Relaxed surfaces of Sc5SiSe5 (C2/m)

Miller indices refer to the conventional cell with roughly a = 12.2 Å, b = 5.5 Å, c = 7.7 Å, beta = 108.4°. A slab's termination, or an adsorbate's site, needn't be the most stable one. Unless it was free, the lattice is the bulk crystal's, which may come from another functional.

A (203) slab (30 Sc, 30 Se and 6 Si atoms), relaxed in r2SCAN with the first 25 atoms held:
66
Lattice="5.4394 0 0 -2.7197 21.9867 0 0 0 26.7266" pbc="T T F"
Sc 2.72 16.533 11.111
Se 0 16.616 11.18
Se 2.72 13.872 11.498
Se 0 11.128 11.817
Sc 2.72 11.212 11.885
Sc 0 8.386 12.121
Se 2.72 8.484 12.203
Si 0 5.758 12.51
Sc 2.72 5.758 12.51
Se 2.72 3.032 12.818
Sc 0 3.13 12.899
Sc 2.72 0.304 13.136
Se 0 0.387 13.204
Se 0 19.63 13.522
Se 2.72 16.886 13.841
Sc 0 16.97 13.909
Sc 2.72 14.144 14.145
Se 0 14.242 14.227
Sc 0 11.516 14.534
Si 2.72 11.516 14.534
Se 0 8.79 14.842
Sc 2.72 8.888 14.924
Sc 0 6.062 15.16
Se 2.72 6.145 15.228
Se 0 3.402 15.547
Se 2.72 2.191 7.419
Se 2.72 21.409 7.714
Sc 0 21.741 7.902
Se 0 18.849 8.069
Sc 2.72 18.809 8.292
Se 0 13.396 8.411
Si 2.72 16.165 8.396
Sc 0 16.129 8.603
Sc 2.72 13.568 8.94
Se 2.72 10.891 9.103
Sc 0 10.762 9.275
Se 0 8.172 9.454
Se 2.72 5.407 9.778
Sc 2.72 2.706 9.892
Sc 0 5.562 9.932
Se 0 2.782 10.177
Sc 0 0.031 10.43
Si 2.72 0.006 10.501
Se 2.72 19.26 10.878
Sc 0 19.369 10.9
Se 2.72 0.669 15.837
Sc 0 0.762 15.928
Sc 0 19.892 16.148
Se 2.72 20.005 16.15
Si 0 17.248 16.585
Sc 2.72 17.252 16.614
Sc 0 14.579 16.793
Se 2.72 14.505 16.993
Sc 2.72 11.701 17.091
Se 0 11.963 17.339
Se 2.72 9.117 17.607
Sc 2.72 6.518 17.769
Se 0 6.391 17.935
Sc 0 3.705 18.103
Sc 2.72 1.202 18.408
Si 0 1.113 18.644
Se 2.72 3.908 18.654
Sc 2.72 20.461 18.727
Sc 0 17.93 19.036
Se 0 20.511 18.982
Se 2.72 17.791 19.42

A (130) slab (30 Sc, 30 Se and 6 Si atoms), relaxed in r2SCAN with the first 25 atoms held:
66
Lattice="7.6867 0 0 -1.893 17.581 0 0 0 25.3439" pbc="T T F"
Se 1.953 14.23 10.727
Se 5.777 14.223 10.729
Sc 3.862 12.282 11.033
Se 1.948 10.34 11.337
Se 5.772 10.333 11.338
Sc 0.025 8.404 11.64
Sc 3.85 8.377 11.644
Si 1.931 6.562 11.928
Se 5.775 6.562 11.928
Sc 0.012 4.746 12.213
Sc 3.838 4.72 12.217
Se 1.914 2.783 12.52
Se 5.777 2.79 12.519
Sc 0 0.841 12.824
Se 0.017 16.474 13.129
Se 3.879 16.481 13.128
Sc 1.956 14.544 13.431
Sc 5.781 14.518 13.435
Se 0.019 12.702 13.72
Si 3.862 12.702 13.72
Sc 1.944 10.887 14.004
Sc 5.769 10.86 14.008
Se 0.022 8.931 14.31
Se 3.846 8.924 14.311
Sc 1.931 6.982 14.615
Se 0.041 15.449 7.619
Se 3.862 15.455 7.612
Sc 5.802 17.061 7.72
Se 0.016 11.711 7.944
Sc 1.977 13.587 8.214
Sc 5.775 13.566 8.213
Si 3.87 11.768 8.268
Sc 1.964 9.992 8.77
Sc 5.744 9.952 8.774
Se 0.054 8.068 8.861
Se 3.815 8.05 8.855
Se 0.056 4.182 9.433
Sc 1.921 6.183 9.399
Se 3.81 4.18 9.467
Se 3.856 0.464 9.852
Sc 1.928 2.336 9.987
Sc 5.781 2.368 9.971
Si 0.001 0.462 10.085
Sc 0.03 16.167 10.373
Sc 3.873 16.19 10.365
Se 0.023 5.018 14.889
Se 3.829 4.998 14.892
Sc 5.797 3.056 15.429
Sc 1.903 3.048 15.466
Si 0.005 1.2 15.584
Sc -0.007 16.9 15.682
Sc 3.892 16.938 15.684
Se 3.835 1.209 15.808
Sc 3.858 13.097 16.244
Se 1.99 15.083 16.18
Se 5.748 15.066 16.169
Se 1.981 11.208 16.781
Se 5.733 11.202 16.766
Sc 0.045 9.3 16.889
Sc 3.838 9.262 16.901
Si 1.924 7.498 17.304
Sc 0.009 5.606 17.462
Sc 3.841 5.596 17.455
Se 5.79 7.59 17.74
Se 5.775 3.867 17.931
Se 1.919 3.886 17.99

A (40-3) slab (50 Sc, 50 Se and 10 Si atoms), relaxed in r2SCAN:
110
Lattice="10.8788 0 0 2.7197 19.8359 0 0 0 26.1181" pbc="T T F"
Se 8.169 2.014 7.395
Se 5.438 13.178 7.771
Se 10.882 13.159 7.767
Se 10.962 4.648 8.095
Se 5.355 4.665 8.061
Sc 2.722 13.347 8.072
Sc 8.158 13.349 8.074
Sc 8.165 4.359 8.278
Sc 2.717 4.717 8.449
Si 8.157 15.817 8.543
Si 2.724 15.815 8.555
Se 8.16 7.036 8.848
Sc 10.877 15.74 8.767
Sc 5.443 15.766 8.771
Se 2.718 7.221 8.958
Se 10.883 18.377 9.037
Se 5.436 18.468 8.989
Sc 10.852 7.143 9.129
Sc 5.466 7.151 9.118
Sc 2.71 18.257 9.522
Sc 8.171 18.26 9.51
Se 5.465 9.678 9.645
Se 10.853 9.671 9.649
Sc 8.162 1.152 9.767
Se 5.405 1.062 10.027
Se 10.916 1.058 10.053
Sc 2.722 1.005 10.284
Sc 5.441 12.194 10.429
Sc 10.878 12.188 10.428
Se 2.72 12.346 10.444
Se 8.159 12.347 10.444
Sc 5.427 3.703 10.705
Si 2.717 3.662 10.789
Si 8.16 3.686 10.794
Sc 10.889 3.697 10.772
Sc 2.721 15.039 11.174
Sc 8.158 15.039 11.173
Se 5.439 14.879 11.252
Se 10.88 14.869 11.251
Sc 8.158 6.254 11.501
Sc 2.721 6.262 11.574
Se 5.446 6.344 11.591
Se 10.872 6.343 11.608
Se 2.731 17.564 12.005
Se 8.147 17.564 11.986
Sc 5.442 9.043 12.229
Sc 10.876 9.043 12.234
Se 2.72 8.914 12.343
Se 8.158 8.905 12.346
Sc 5.467 0.275 12.736
Se 8.161 0.362 12.657
Se 2.72 0.323 12.781
Sc 10.851 0.302 12.776
Sc 2.72 11.554 13.062
Si 5.439 11.562 13.059
Sc 8.159 11.57 13.056
Si 10.879 11.562 13.059
Se 5.439 2.964 13.337
Sc 8.187 2.986 13.342
Sc 2.692 3.012 13.382
Se 10.877 2.926 13.461
Se 2.72 14.218 13.772
Se 8.159 14.209 13.775
Sc 5.437 14.08 13.889
Sc 10.881 14.08 13.884
Se 2.732 5.56 14.132
Se 8.148 5.559 14.113
Se 5.433 16.779 14.527
Se 10.885 16.78 14.51
Sc 8.158 16.861 14.544
Sc 2.721 16.869 14.617
Sc 2.721 8.084 14.945
Sc 8.158 8.084 14.944
Se 5.44 8.244 14.866
Se 10.878 8.254 14.867
Si 2.718 19.437 15.324
Sc 10.869 19.426 15.346
Si 8.162 19.461 15.329
Sc 5.452 19.42 15.413
Se 2.72 10.776 15.674
Se 8.158 10.777 15.674
Sc 5.438 10.93 15.689
Sc 10.88 10.935 15.69
Sc 5.437 2.283 15.834
Se 2.754 2.225 16.092
Se 8.121 2.229 16.065
Sc 10.876 2.136 16.351
Se 5.414 13.445 16.473
Se 10.905 13.452 16.469
Sc 2.708 4.864 16.608
Sc 8.169 4.866 16.596
Sc 5.413 15.972 17
Sc 10.906 15.98 16.989
Se 5.442 4.655 17.129
Se 10.875 4.747 17.081
Se 8.161 15.902 17.16
Sc 5.436 7.357 17.347
Se 2.718 16.087 17.271
Sc 10.881 7.383 17.351
Si 2.722 7.306 17.575
Si 8.155 7.308 17.563
Sc 8.162 18.406 17.669
Sc 2.713 18.764 17.84
Sc 2.721 9.774 18.044
Sc 8.156 9.776 18.046
Se 10.795 18.475 18.023
Se 5.524 18.458 18.057
Se 5.441 9.945 18.347
Se 10.876 9.964 18.351
Se 10.869 1.273 18.723

A (110) slab (30 Sc, 30 Se and 6 Si atoms), relaxed in r2SCAN:
66
Lattice="7.6867 0 0 -3.8242 12.7935 0 0 0 29.6699" pbc="T T F"
Sc 3.869 12.426 7.863
Se -1.893 10.853 8.22
Se 1.93 10.861 8.212
Se 0.013 4.403 8.267
Se 3.846 4.454 8.29
Sc 1.951 2.953 9.266
Sc 5.749 2.96 9.27
Sc 0.046 9.242 9.3
Sc 3.842 9.228 9.316
Se 3.842 1.061 9.707
Se -1.905 7.469 9.67
Si 0.008 1.139 9.888
Si 1.936 7.535 9.854
Sc 0.031 5.832 10.554
Sc 3.828 5.835 10.593
Sc -1.898 12.246 10.712
Sc 1.938 12.266 10.687
Se 1.919 4.089 11.596
Se 5.785 4.105 11.59
Se 0.019 10.486 11.569
Se 3.851 10.473 11.598
Sc 0.006 2.292 12.418
Sc 1.929 8.666 12.398
Se 1.922 0.527 13.185
Se 5.763 0.533 13.182
Se 0.008 6.905 13.166
Se 3.851 6.899 13.179
Sc 1.92 5.15 14.087
Sc 5.781 5.167 14.078
Sc 3.849 11.546 14.087
Sc 0.021 11.57 14.07
Se 3.844 3.467 14.839
Se -1.913 9.868 14.83
Si 1.928 9.86 14.819
Si 0.003 3.475 14.851
Sc 1.911 1.765 15.6
Sc 5.769 1.789 15.583
Sc 0.012 8.185 15.583
Sc 3.837 8.168 15.591
Se 3.834 0.014 16.485
Se 7.679 0.008 16.488
Se -1.92 6.436 16.49
Se 1.923 6.43 16.504
Sc 0.002 4.669 17.272
Sc 1.925 11.043 17.252
Se 1.913 2.849 18.101
Se 5.767 2.862 18.072
Se 0.013 9.246 18.073
Se 3.833 9.229 18.08
Sc -0.007 1.068 18.983
Sc 3.829 1.089 18.958
Sc -1.897 7.5 19.077
Sc 1.9 7.503 19.116
Si -0.005 5.8 19.816
Si 1.923 12.196 19.782
Se 3.836 5.866 20
Se -1.911 12.274 19.963
Sc 1.885 4.093 20.37
Sc 5.776 4.107 20.354
Sc -0.02 10.382 20.404
Sc 3.869 10.375 20.4
Se -1.915 8.88 21.38
Se 1.919 8.932 21.403
Se 0.001 2.474 21.458
Se 3.825 2.482 21.45
Sc 5.748 0.909 21.806
